Relaxed structures: Fm-3m TiN(100) on R-3m NaRhO2(10-14)

2 cells of TiN(100) on 1 of NaRhO2(10-14), with [011] along [1-210]; the film is strained by +3.9% and +3.6% in the plane and −1.3% along its normal. The learned potential PET-MAD placed the film on the substrate, for up to three pairs of terminations. DFT then relaxed up to 6 Å on each side of the interface, with the rest of the substrate held and the rest of the film rigid, and the same atoms of each slab alone.

The interface (12 N, 9 Na, 18 O, 9 Rh and 12 Ti atoms), relaxed in r2SCAN+rVV10:
60
Lattice="3.1108 0 0 0 6.1989 0 0 0 44.8" pbc="T T F"
O 1.55 1.681 7.334
Na 3.108 6.116 7.298
Rh 3.104 2.977 7.461
O 1.549 4.363 7.55
O 3.108 3.203 9.448
Na 1.553 1.426 9.603
Rh 1.552 4.56 9.607
O 3.108 5.905 9.732
O 1.554 4.761 11.684
Na 3.11 3.026 11.803
Rh 3.11 6.125 11.793
O 1.555 1.29 11.919
O 0 0.134 13.843
Rh 1.555 1.493 13.979
Na 1.555 4.592 13.979
O 0 2.852 14.115
O 1.555 1.695 16.039
Rh 0 3.054 16.174
Na 0 6.153 16.174
O 1.555 4.413 16.31
O 0 3.256 18.234
Na 1.555 1.516 18.37
Rh 1.555 4.615 18.37
O 0 5.974 18.506
O 1.556 4.828 20.429
Na 0.001 3.078 20.57
Rh 0.001 6.179 20.564
O 1.556 1.34 20.734
O 0.002 0.158 22.606
Rh 1.557 1.516 22.785
Na 1.557 4.591 22.756
O 0.002 2.867 22.922
Na 0.003 6.152 24.81
O 1.558 1.709 24.926
Rh 0.002 3.082 25.02
O 1.558 4.442 25.097
N 0.003 3.055 27.102
Ti 1.559 4.703 27.147
N 0.003 6.171 27.1
Ti 1.558 1.44 27.182
N 1.558 1.523 29.171
Ti 0.003 3.088 29.186
N 1.558 4.627 29.18
Ti 0.003 6.167 29.207
Ti 1.558 1.525 31.248
N 0.003 3.076 31.266
Ti 1.559 4.629 31.256
N 0.003 6.175 31.291
N 1.561 1.527 33.337
N 1.561 4.626 33.337
Ti 0.001 3.077 33.357
Ti 0.001 6.176 33.357
Ti 1.559 1.526 35.418
N 0.006 3.076 35.438
Ti 1.559 4.625 35.418
N 0.006 6.176 35.438
Ti 0.006 3.075 37.384
Ti 0.006 6.174 37.384
N 1.564 1.527 37.533
N 1.564 4.627 37.533

The slab of R-3m NaRhO2(10-14) alone (9 Na, 18 O and 9 Rh atoms), relaxed in r2SCAN+rVV10:
36
Lattice="3.1108 0 0 0 6.1989 0 0 0 32" pbc="T T F"
Na 3.108 6.116 7.117
O 1.55 1.681 7.154
Rh 3.104 2.977 7.281
O 1.549 4.363 7.37
O 3.108 3.203 9.268
Na 1.553 1.426 9.423
Rh 1.552 4.56 9.427
O 3.108 5.905 9.552
O 1.554 4.761 11.504
Na 3.11 3.026 11.623
Rh 3.11 6.125 11.613
O 1.555 1.29 11.739
O 0 0.134 13.663
Rh 1.555 1.493 13.799
Na 1.555 4.592 13.799
O 0 2.852 13.934
O 1.555 1.695 15.859
Rh 0 3.054 15.994
Na 0 6.153 15.994
O 1.555 4.413 16.13
O 0 3.256 18.054
Na 1.555 1.516 18.19
Rh 1.555 4.615 18.19
O 0 5.974 18.326
O 1.556 4.817 20.251
Na 0.001 3.073 20.383
Rh 0.001 6.177 20.383
O 1.556 1.33 20.506
O 0.001 0.203 22.441
Rh 1.556 1.539 22.585
Na 1.556 4.675 22.597
O 0.001 2.878 22.757
O 1.557 1.735 24.62
Rh 0.001 3.132 24.732
O 1.557 4.412 24.88
Na 0.002 6.183 24.909

The strained slab of Fm-3m TiN(100) alone (12 N and 12 Ti atoms), relaxed in r2SCAN+rVV10:
24
Lattice="3.1108 0 0 0 6.1989 0 0 0 24" pbc="T T F"
N 0.005 3.096 6.769
N 0.005 6.196 6.769
Ti 1.56 1.546 6.913
Ti 1.56 4.645 6.913
N 1.56 1.546 8.862
Ti 0.005 3.096 8.889
N 1.56 4.646 8.862
Ti 0.005 6.196 8.889
Ti 1.56 1.547 10.947
Ti 1.56 4.646 10.947
N 0.005 3.096 10.979
N 0.005 6.196 10.979
N 1.563 1.547 13.03
N 1.563 4.646 13.03
Ti 0.003 3.097 13.051
Ti 0.003 6.196 13.051
Ti 1.561 1.546 15.111
N 0.007 3.096 15.131
Ti 1.561 4.645 15.111
N 0.007 6.196 15.131
Ti 0.007 3.095 17.077
Ti 0.007 6.194 17.077
N 1.565 1.547 17.226
N 1.565 4.647 17.226
